Relaxed structures: amorphous Sr0.7Zr0.3O1.3 on GaN

The learned potential PET-MAD made the insulator by melting and quenching. DFT then relaxed each cell, the stacks only partly.

A periodic stack with two interfaces, and hydrogen caps where the channel is cut (Ga120H18N120O69Sr32Zr14), relaxed in r2SCAN:
373
Lattice="9.5674 5.5237 0 -9.5674 5.5237 0 0 0 49.8661" pbc="T T T"
Ga -6.342 5.518 0.023
Ga 0.067 5.523 0.068
Ga -1.42 8.388 0.137
Ga 1.478 8.367 0.111
Ga 0.016 10.886 0.189
N -0.038 1.78 0.53
N -3.146 7.467 0.504
N -3.187 1.842 0.584
N -4.738 4.631 0.604
N -1.579 4.641 0.623
N 1.634 4.578 0.628
N 4.773 4.658 0.599
N -6.384 7.359 0.648
N 3.128 7.43 0.572
N -7.897 4.64 0.752
N 7.934 4.642 0.765
N 0.017 7.314 0.769
Ga 4.783 4.616 2.549
Ga -3.19 7.379 2.546
Ga 3.188 7.369 2.548
Ga 6.38 7.362 2.538
Ga -0.012 1.843 2.555
Ga 3.188 1.841 2.588
Ga -4.775 4.6 2.563
Ga -1.596 4.607 2.574
Ga 1.611 4.602 2.576
Ga -7.954 4.608 2.672
Ga 7.952 4.615 2.669
Ga 0.003 7.352 2.676
N 0 0 3.237
N -4.784 2.762 3.237
N -1.595 2.762 3.237
N 1.595 2.762 3.237
N 4.784 2.762 3.237
N -6.378 5.524 3.237
N -3.189 5.524 3.237
N 0 5.524 3.237
N 3.189 5.524 3.237
N 6.378 5.524 3.237
N -1.595 8.286 3.237
N 1.595 8.286 3.237
Ga 0 0 5.194
Ga -4.784 2.762 5.194
Ga -1.595 2.762 5.194
Ga 1.595 2.762 5.194
Ga 4.784 2.762 5.194
Ga -6.378 5.524 5.194
Ga -3.189 5.524 5.194
Ga 0 5.524 5.194
Ga 3.189 5.524 5.194
Ga 6.378 5.524 5.194
Ga -1.595 8.286 5.194
Ga 1.595 8.286 5.194
N -3.189 1.841 5.835
N 0 1.841 5.835
N 3.189 1.841 5.835
N -7.973 4.603 5.835
N -4.784 4.603 5.835
N -1.595 4.603 5.835
N 1.595 4.603 5.835
N 4.784 4.603 5.835
N 7.973 4.603 5.835
N -3.189 7.365 5.835
N 0 7.365 5.835
N 3.189 7.365 5.835
Ga -3.189 1.841 7.792
Ga 0 1.841 7.792
Ga 3.189 1.841 7.792
Ga -7.973 4.603 7.792
Ga -4.784 4.603 7.792
Ga -1.595 4.603 7.792
Ga 1.595 4.603 7.792
Ga 4.784 4.603 7.792
Ga 7.973 4.603 7.792
Ga -3.189 7.365 7.792
Ga 0 7.365 7.792
Ga 3.189 7.365 7.792
N 0 0 8.432
N -4.784 2.762 8.432
N -1.595 2.762 8.432
N 1.595 2.762 8.432
N 4.784 2.762 8.432
N -6.378 5.524 8.432
N -3.189 5.524 8.432
N 0 5.524 8.432
N 3.189 5.524 8.432
N 6.378 5.524 8.432
N -1.595 8.286 8.432
N 1.595 8.286 8.432
Ga 0 0 10.389
Ga -4.784 2.762 10.389
Ga -1.595 2.762 10.389
Ga 1.595 2.762 10.389
Ga 4.784 2.762 10.389
Ga -6.378 5.524 10.389
Ga -3.189 5.524 10.389
Ga 0 5.524 10.389
Ga 3.189 5.524 10.389
Ga 6.378 5.524 10.389
Ga -1.595 8.286 10.389
Ga 1.595 8.286 10.389
N -3.189 1.841 11.029
N 0 1.841 11.029
N 3.189 1.841 11.029
N -7.973 4.603 11.029
N -4.784 4.603 11.029
N -1.595 4.603 11.029
N 1.595 4.603 11.029
N 4.784 4.603 11.029
N 7.973 4.603 11.029
N -3.189 7.365 11.029
N 0 7.365 11.029
N 3.189 7.365 11.029
H -3.189 1.841 12.049
H 0 1.841 12.049
H 3.189 1.841 12.049
H -7.973 4.603 12.049
H -1.595 4.603 12.049
H 4.784 4.603 12.049
H -3.189 7.365 12.049
H 0 7.365 12.049
H 3.189 7.365 12.049
H -3.189 1.841 16.009
H 0 1.841 16.009
H 3.189 1.841 16.009
H -7.973 4.603 16.009
H -1.595 4.603 16.009
H 4.784 4.603 16.009
H -3.189 7.365 16.009
H 0 7.365 16.009
H 3.189 7.365 16.009
N -3.189 1.841 17.029
N 0 1.841 17.029
N 3.189 1.841 17.029
N -7.973 4.603 17.029
N -4.784 4.603 17.029
N -1.595 4.603 17.029
N 1.595 4.603 17.029
N 4.784 4.603 17.029
N 7.973 4.603 17.029
N -3.189 7.365 17.029
N 0 7.365 17.029
N 3.189 7.365 17.029
Ga 0 0 17.669
Ga -4.784 2.762 17.669
Ga -1.595 2.762 17.669
Ga 1.595 2.762 17.669
Ga 4.784 2.762 17.669
Ga -6.378 5.524 17.669
Ga -3.189 5.524 17.669
Ga 0 5.524 17.669
Ga 3.189 5.524 17.669
Ga 6.378 5.524 17.669
Ga -1.595 8.286 17.669
Ga 1.595 8.286 17.669
N 0 0 19.626
N -4.784 2.762 19.626
N -1.595 2.762 19.626
N 1.595 2.762 19.626
N 4.784 2.762 19.626
N -6.378 5.524 19.626
N -3.189 5.524 19.626
N 0 5.524 19.626
N 3.189 5.524 19.626
N 6.378 5.524 19.626
N -1.595 8.286 19.626
N 1.595 8.286 19.626
Ga -3.189 1.841 20.266
Ga 0 1.841 20.266
Ga 3.189 1.841 20.266
Ga -7.973 4.603 20.266
Ga -4.784 4.603 20.266
Ga -1.595 4.603 20.266
Ga 1.595 4.603 20.266
Ga 4.784 4.603 20.266
Ga 7.973 4.603 20.266
Ga -3.189 7.365 20.266
Ga 0 7.365 20.266
Ga 3.189 7.365 20.266
N -3.189 1.841 22.223
N 0 1.841 22.223
N 3.189 1.841 22.223
N -7.973 4.603 22.223
N -4.784 4.603 22.223
N -1.595 4.603 22.223
N 1.595 4.603 22.223
N 4.784 4.603 22.223
N 7.973 4.603 22.223
N -3.189 7.365 22.223
N 0 7.365 22.223
N 3.189 7.365 22.223
Ga 0 0 22.863
Ga -4.784 2.762 22.863
Ga -1.595 2.762 22.863
Ga 1.595 2.762 22.863
Ga 4.784 2.762 22.863
Ga -6.378 5.524 22.863
Ga -3.189 5.524 22.863
Ga 0 5.524 22.863
Ga 3.189 5.524 22.863
Ga 6.378 5.524 22.863
Ga -1.595 8.286 22.863
Ga 1.595 8.286 22.863
N 0 0 24.82
N -4.784 2.762 24.82
N -1.595 2.762 24.82
N 1.595 2.762 24.82
N 4.784 2.762 24.82
N -6.378 5.524 24.82
N -3.189 5.524 24.82
N 0 5.524 24.82
N 3.189 5.524 24.82
N 6.378 5.524 24.82
N -1.595 8.286 24.82
N 1.595 8.286 24.82
Ga -7.959 4.606 25.412
Ga -4.772 4.627 25.399
Ga 7.972 4.612 25.37
Ga 0.018 7.343 25.449
Ga -0.01 1.837 25.472
Ga -3.202 1.878 25.452
Ga -1.584 4.591 25.543
Ga 4.751 4.583 25.477
Ga -6.362 7.352 25.52
Ga -3.181 7.364 25.538
Ga 3.166 7.351 25.485
Ga 1.588 4.582 25.575
N -7.935 4.631 27.321
N -4.702 4.701 27.277
N 7.89 4.69 27.299
N -0.074 1.737 27.398
N 0.055 7.31 27.376
N 3.087 7.345 27.447
N 6.218 7.436 27.449
N -1.552 4.502 27.508
N 4.731 4.577 27.464
N -6.287 7.29 27.483
N 1.592 4.472 27.594
N -3.062 7.401 27.555
Ga 6.29 5.576 27.73
Ga -4.998 2.951 27.932
Ga -1.397 8.418 27.909
Ga 0.014 10.931 27.988
Ga 1.565 2.48 28.125
Ga -6.332 5.397 28.076
Ga -3.132 5.469 28.132
Ga 1.517 8.394 28.071
Ga -1.644 2.617 28.19
Ga 0.004 5.497 28.248
Ga 3.149 5.518 28.24
Ga -4.73 8.263 28.253
O -0.134 9.353 29.249
O -6.057 3.853 29.377
O 1.537 1.551 29.744
O -1.79 1.956 29.903
O -3.272 5.286 29.931
O -0.158 5.836 30.023
O 3.309 5.68 30.057
O -4.642 8.325 30.07
Sr -2.243 7.385 30.729
Sr 2.536 3.429 30.96
Sr 4.416 7.628 30.993
Sr 9.171 5.702 31.183
Sr -1.526 4.03 31.304
Sr -5 5.494 31.558
O -1.77 9.351 32.284
O 0.657 3.826 32.38
Sr 5.346 4.114 32.421
Sr 0.992 6.285 32.363
O -3.606 3.617 32.698
O -3.715 7.25 32.749
O -6.413 3.726 32.778
O -1.305 6.202 32.775
O 4.376 6.522 33.137
O 0.246 0.91 33.337
O 3.147 3.292 33.42
Zr -1.752 7.887 33.798
Zr 1.165 2.613 33.993
Zr 4.524 8.405 33.999
O 0.239 7.945 34.252
Sr 1.557 10.025 34.527
Sr -2.346 4.655 34.732
O 6.069 3.869 34.838
Sr -5.033 7.138 34.762
O -0.396 3.18 35.118
O 2.163 1.281 35.245
Sr -1.52 0.961 35.283
O -4.908 4.628 35.343
Sr 4.001 5.32 35.302
O -3.469 2.322 35.517
O -2.43 7.039 35.556
O 3.418 7.801 35.758
O 1.963 4.907 36.547
Sr 1.018 7.204 36.548
O -1.177 9.899 36.536
Zr -2.921 8.882 36.754
Zr -4.621 3.228 36.967
O -4.734 7.519 37.254
Sr -0.057 3.724 37.409
O -2.705 4.389 37.389
O 1.458 9.433 37.433
Sr -6.958 6.341 37.498
O -0.055 1.287 37.649
O 5.619 4.887 37.634
Zr -3.554 6.086 38.12
O -2.14 7.605 38.233
Zr -0.082 10.472 38.211
O -5.27 4.754 38.346
O 4.648 7.346 38.506
Sr 3.203 4.857 38.567
O 1.401 6.505 39.199
Zr 6.151 6.103 39.39
O 7.933 4.943 39.553
Sr 2.619 8.515 39.563
O 1.196 3.706 39.662
O -8.114 5.46 39.732
O -3.734 6.238 40.122
O -2.495 2.11 40.279
Sr -2.301 8.229 40.482
Sr -0.131 1.684 40.573
O 5.1 4.986 40.606
Zr 0.752 5.392 40.757
Sr -5.955 5.709 40.877
O -0.939 6.362 41.197
Sr -2.568 4.36 41.251
O -0.272 3.866 42.13
O 2.166 6.001 42.065
O 3.077 9.075 42.192
Sr 3.924 4.433 42.577
O -5.732 7.381 42.675
O -0.407 0.245 42.892
O -3.227 5.548 43.394
Zr 2.698 7.533 43.53
Sr -0.744 6.064 43.681
Zr -4.2 7.136 43.843
O -3.163 8.933 43.762
Sr -7.843 4.992 43.948
Sr -0.283 2.497 44.017
O 0.846 7.833 43.998
Zr 7.866 4.949 44.109
O 3.463 5.847 44.582
O 7.262 6.566 45.01
O 3.091 8.794 45.168
O 1.645 1.528 45.472
O -0.312 4.348 45.471
O -0.453 10.036 45.523
O -4.942 6.881 45.674
O -1.408 6.846 45.992
Sr 1.966 4.598 46.388
Sr 0.751 8.154 46.446
Sr -4.781 4.405 46.453
Sr 5.007 6.428 46.534
Sr -0.802 0.961 47.042
Zr -6.611 7.105 47.007
Sr -3.046 8.243 46.999
Zr -1.283 5.099 47.051
O -1.528 3.15 47.941
O -3.073 5.729 47.949
O 3.223 5.694 47.936
O 1.53 2.615 48.002
O -4.687 2.744 47.977
O 4.366 2.756 47.998
O 6.747 5.223 47.973
O -6.536 5.416 48.011
O 0.244 5.781 48.083
O 0.033 9.176 48.7
Ga 3.186 5.578 49.724
Ga 1.58 2.747 49.838
Ga -4.785 2.768 49.756
Ga -1.643 2.821 49.755
Ga 4.706 2.835 49.821
Ga 6.393 5.515 49.757
Ga -3.169 5.575 49.794

A periodic stack with two interfaces, and hydrogen caps where the channel is cut (Ga120H18N120O69Sr32Zr14), relaxed in r2SCAN:
373
Lattice="9.5674 5.5237 0 -9.5674 5.5237 0 0 0 49.4206" pbc="T T T"
Ga 1.651 2.787 0.011
Ga -0.008 0.005 0.375
N -4.763 4.692 0.508
N -3.191 1.888 0.605
N -1.603 4.579 0.619
Ga 3.222 5.526 0.636
N -3.13 7.414 0.596
N -0.014 7.368 0.58
N 1.597 10.077 0.581
N 0.056 1.861 0.68
N 4.793 4.535 0.707
N 1.592 4.614 0.731
N 7.912 4.68 0.663
N -6.397 7.316 0.657
N 3.203 7.398 0.67
Ga -3.189 1.854 2.549
Ga -4.77 4.637 2.49
Ga -3.173 7.359 2.534
Ga -0.007 7.368 2.537
Ga 0.001 1.865 2.631
Ga -7.943 4.59 2.581
Ga -1.613 4.603 2.55
Ga 7.945 4.595 2.613
Ga -6.378 7.35 2.573
Ga 3.192 7.422 2.638
Ga 1.555 4.586 2.668
Ga 4.828 4.565 2.656
N 0 0 3.237
N -4.784 2.762 3.237
N -1.595 2.762 3.237
N 1.595 2.762 3.237
N 4.784 2.762 3.237
N -6.378 5.524 3.237
N -3.189 5.524 3.237
N 0 5.524 3.237
N 3.189 5.524 3.237
N 6.378 5.524 3.237
N -1.595 8.286 3.237
N 1.595 8.286 3.237
Ga 0 0 5.194
Ga -4.784 2.762 5.194
Ga -1.595 2.762 5.194
Ga 1.595 2.762 5.194
Ga 4.784 2.762 5.194
Ga -6.378 5.524 5.194
Ga -3.189 5.524 5.194
Ga 0 5.524 5.194
Ga 3.189 5.524 5.194
Ga 6.378 5.524 5.194
Ga -1.595 8.286 5.194
Ga 1.595 8.286 5.194
N -3.189 1.841 5.835
N 0 1.841 5.835
N 3.189 1.841 5.835
N -7.973 4.603 5.835
N -4.784 4.603 5.835
N -1.595 4.603 5.835
N 1.595 4.603 5.835
N 4.784 4.603 5.835
N 7.973 4.603 5.835
N -3.189 7.365 5.835
N 0 7.365 5.835
N 3.189 7.365 5.835
Ga -3.189 1.841 7.792
Ga 0 1.841 7.792
Ga 3.189 1.841 7.792
Ga -7.973 4.603 7.792
Ga -4.784 4.603 7.792
Ga -1.595 4.603 7.792
Ga 1.595 4.603 7.792
Ga 4.784 4.603 7.792
Ga 7.973 4.603 7.792
Ga -3.189 7.365 7.792
Ga 0 7.365 7.792
Ga 3.189 7.365 7.792
N 0 0 8.432
N -4.784 2.762 8.432
N -1.595 2.762 8.432
N 1.595 2.762 8.432
N 4.784 2.762 8.432
N -6.378 5.524 8.432
N -3.189 5.524 8.432
N 0 5.524 8.432
N 3.189 5.524 8.432
N 6.378 5.524 8.432
N -1.595 8.286 8.432
N 1.595 8.286 8.432
Ga 0 0 10.389
Ga -4.784 2.762 10.389
Ga -1.595 2.762 10.389
Ga 1.595 2.762 10.389
Ga 4.784 2.762 10.389
Ga -6.378 5.524 10.389
Ga -3.189 5.524 10.389
Ga 0 5.524 10.389
Ga 3.189 5.524 10.389
Ga 6.378 5.524 10.389
Ga -1.595 8.286 10.389
Ga 1.595 8.286 10.389
N -3.189 1.841 11.029
N 0 1.841 11.029
N 3.189 1.841 11.029
N -7.973 4.603 11.029
N -4.784 4.603 11.029
N -1.595 4.603 11.029
N 1.595 4.603 11.029
N 4.784 4.603 11.029
N 7.973 4.603 11.029
N -3.189 7.365 11.029
N 0 7.365 11.029
N 3.189 7.365 11.029
H -3.189 1.841 12.049
H 0 1.841 12.049
H 3.189 1.841 12.049
H -7.973 4.603 12.049
H -1.595 4.603 12.049
H 4.784 4.603 12.049
H -3.189 7.365 12.049
H 0 7.365 12.049
H 3.189 7.365 12.049
H -3.189 1.841 16.009
H 0 1.841 16.009
H 3.189 1.841 16.009
H -7.973 4.603 16.009
H -1.595 4.603 16.009
H 4.784 4.603 16.009
H -3.189 7.365 16.009
H 0 7.365 16.009
H 3.189 7.365 16.009
N -3.189 1.841 17.029
N 0 1.841 17.029
N 3.189 1.841 17.029
N -7.973 4.603 17.029
N -4.784 4.603 17.029
N -1.595 4.603 17.029
N 1.595 4.603 17.029
N 4.784 4.603 17.029
N 7.973 4.603 17.029
N -3.189 7.365 17.029
N 0 7.365 17.029
N 3.189 7.365 17.029
Ga 0 0 17.669
Ga -4.784 2.762 17.669
Ga -1.595 2.762 17.669
Ga 1.595 2.762 17.669
Ga 4.784 2.762 17.669
Ga -6.378 5.524 17.669
Ga -3.189 5.524 17.669
Ga 0 5.524 17.669
Ga 3.189 5.524 17.669
Ga 6.378 5.524 17.669
Ga -1.595 8.286 17.669
Ga 1.595 8.286 17.669
N 0 0 19.626
N -4.784 2.762 19.626
N -1.595 2.762 19.626
N 1.595 2.762 19.626
N 4.784 2.762 19.626
N -6.378 5.524 19.626
N -3.189 5.524 19.626
N 0 5.524 19.626
N 3.189 5.524 19.626
N 6.378 5.524 19.626
N -1.595 8.286 19.626
N 1.595 8.286 19.626
Ga -3.189 1.841 20.266
Ga 0 1.841 20.266
Ga 3.189 1.841 20.266
Ga -7.973 4.603 20.266
Ga -4.784 4.603 20.266
Ga -1.595 4.603 20.266
Ga 1.595 4.603 20.266
Ga 4.784 4.603 20.266
Ga 7.973 4.603 20.266
Ga -3.189 7.365 20.266
Ga 0 7.365 20.266
Ga 3.189 7.365 20.266
N -3.189 1.841 22.223
N 0 1.841 22.223
N 3.189 1.841 22.223
N -7.973 4.603 22.223
N -4.784 4.603 22.223
N -1.595 4.603 22.223
N 1.595 4.603 22.223
N 4.784 4.603 22.223
N 7.973 4.603 22.223
N -3.189 7.365 22.223
N 0 7.365 22.223
N 3.189 7.365 22.223
Ga 0 0 22.863
Ga -4.784 2.762 22.863
Ga -1.595 2.762 22.863
Ga 1.595 2.762 22.863
Ga 4.784 2.762 22.863
Ga -6.378 5.524 22.863
Ga -3.189 5.524 22.863
Ga 0 5.524 22.863
Ga 3.189 5.524 22.863
Ga 6.378 5.524 22.863
Ga -1.595 8.286 22.863
Ga 1.595 8.286 22.863
N 0 0 24.82
N -4.784 2.762 24.82
N -1.595 2.762 24.82
N 1.595 2.762 24.82
N 4.784 2.762 24.82
N -6.378 5.524 24.82
N -3.189 5.524 24.82
N 0 5.524 24.82
N 3.189 5.524 24.82
N 6.378 5.524 24.82
N -1.595 8.286 24.82
N 1.595 8.286 24.82
Ga -3.19 1.844 25.371
Ga 4.782 4.598 25.355
Ga -6.378 7.345 25.392
Ga 0.041 1.829 25.457
Ga -4.792 4.59 25.541
Ga 1.587 4.63 25.458
Ga -1.595 4.652 25.475
Ga -3.198 7.361 25.539
Ga 3.168 7.357 25.468
Ga -1.599 10.119 25.508
Ga 1.6 10.122 25.523
Ga -0.009 7.375 25.576
N 4.826 4.561 27.237
N -3.079 1.885 27.308
N -6.397 7.275 27.277
N 1.593 4.701 27.379
N 3.144 7.286 27.398
N 0.124 1.902 27.491
N -4.823 4.463 27.535
N 7.908 4.636 27.469
N -1.602 4.675 27.472
N -3.3 7.323 27.534
N 1.571 10.122 27.472
N -0.068 7.4 27.574
Ga -1.498 2.825 27.679
Ga 4.622 2.797 27.923
Ga 6.267 5.58 27.915
Ga 1.815 2.91 27.952
Ga 3.323 5.415 28.037
Ga 4.789 8.043 28.011
Ga 9.541 5.512 28.147
Ga -6.399 5.52 28.161
Ga 1.611 8.28 28.185
Ga -3.27 5.453 28.269
Ga 0.02 5.54 28.263
Ga -1.727 8.315 28.28
O 3.264 3.597 29.264
O 5.018 6.431 29.252
O -0.232 0.166 29.92
O -6.289 5.997 29.921
O 0.208 5.152 30.033
O 1.98 8.266 29.968
O -2.136 8.51 30.035
O -3.359 5.267 30.072
Sr 1.376 1.594 31.009
Sr 7.06 6.379 30.962
Sr -4.244 7.437 30.978
Sr 2.219 6.085 31.133
Sr -5.72 3.973 31.21
Sr -0.092 9.164 31.448
Sr -1.689 4.369 31.602
O -0.723 2.167 32.035
O -3.779 2.698 32.019
O 7.787 4.992 32.708
O -8.373 5.51 32.731
O 1.612 7.73 32.94
O 3.269 5.307 33.188
O -4.844 7.859 33.211
O -5.547 4.338 33.638
Zr -0.687 0.937 33.68
O -2.521 4.637 33.882
Zr -3.83 3.058 33.991
Sr 5.715 4.422 33.957
Zr -7.424 4.787 34.393
Zr 2.528 6.703 34.403
O -2.448 1.579 34.533
O 0.374 2.336 34.825
Sr 2.7 3.174 34.849
Sr -4.179 6.295 34.971
O 4.38 7.32 35.101
O 0.134 10.735 35.263
O 1.398 5.439 35.445
O -6.727 6.179 35.517
O -2.556 8.361 35.585
Sr -0.937 4.108 35.692
O 2.19 8.688 35.703
O -3.855 3.821 36.181
O 4.637 4.38 36.221
Sr -0.184 8.578 36.485
Zr 0.523 1.252 36.767
Sr 6.243 6.662 36.813
Zr -5.633 3.299 36.88
Zr -3.522 8.858 37.24
O 1.773 2.686 37.319
O -1.143 2.199 37.374
Sr 2.463 5.063 37.744
O -4.526 7.346 37.911
O 0.922 7.031 38.036
O 4.126 7.269 38.148
O -8.856 5.393 38.246
O -1.685 8.04 38.44
O -5.894 4.477 38.455
O 6.527 4.923 38.487
Sr -6.625 6.8 38.944
Zr -0.489 6.596 39.377
Sr 2.246 8.43 39.583
Sr -1.123 3.096 39.693
O 0.682 4.878 39.731
O -2.144 5.409 39.827
Sr -0.981 10.08 39.914
O 3.485 3.817 39.997
Sr -3.497 7.504 40.09
Sr 5.213 5.643 40.332
Sr -4.323 4.276 40.365
O 0.078 7.919 40.723
Zr 1.911 4.039 41.134
O -3.159 2.199 41.158
O 0.671 2.443 41.156
O -5.154 6.329 41.393
O 6.623 3.93 41.461
O 3.097 8.944 41.815
O 2.301 5.852 42.238
O -0.397 10.538 42.514
Sr 1.092 7.998 42.877
O 2.582 3.284 42.986
Sr -6.875 5.533 42.964
Sr 4.759 7.617 43.032
Sr -4.712 8.097 43.027
Sr -0.436 1.976 43.291
Zr 7.395 4.522 43.261
O 5.05 5.118 43.45
Zr 2.947 4.987 44.021
O -2.184 8.302 44.275
O 7.669 5.83 44.828
O -5.437 6.571 44.795
O -4.755 3.612 44.881
O 1.649 9.497 44.879
O -1.431 3.617 45.022
O 3.196 6.935 45.094
O 1.18 5.033 45.18
Sr -3.308 5.398 45.264
O 1.078 1.893 45.411
O 3.701 3.794 45.563
Zr 3.176 8.772 46.005
Sr -3.112 1.982 46.2
Sr 0.134 10.794 46.24
Zr 3.112 1.912 46.288
Zr 0.117 3.571 46.284
Sr 6.13 3.759 46.282
Sr -0.366 7.095 46.332
Sr 2.808 5.521 47.114
O -6.842 5.567 47.397
O -2.602 5.869 47.447
O 1.726 7.948 47.474
O -1.17 2.463 47.601
O 1.843 3.064 47.647
O 0.266 5.239 47.644
O 5.741 5.63 47.638
O -4.934 7.889 47.63
O 4.549 8.406 47.552
O -1.277 8.939 47.566
Ga -6.404 5.535 49.211
Ga -3.094 5.609 49.169
Ga -4.777 2.825 49.338
Ga 6.288 5.578 49.349
Ga 1.588 8.227 49.283
Ga -1.573 8.385 49.295
Ga -1.547 2.751 49.368
Ga -0.026 5.492 49.414
Ga -4.798 8.197 49.409
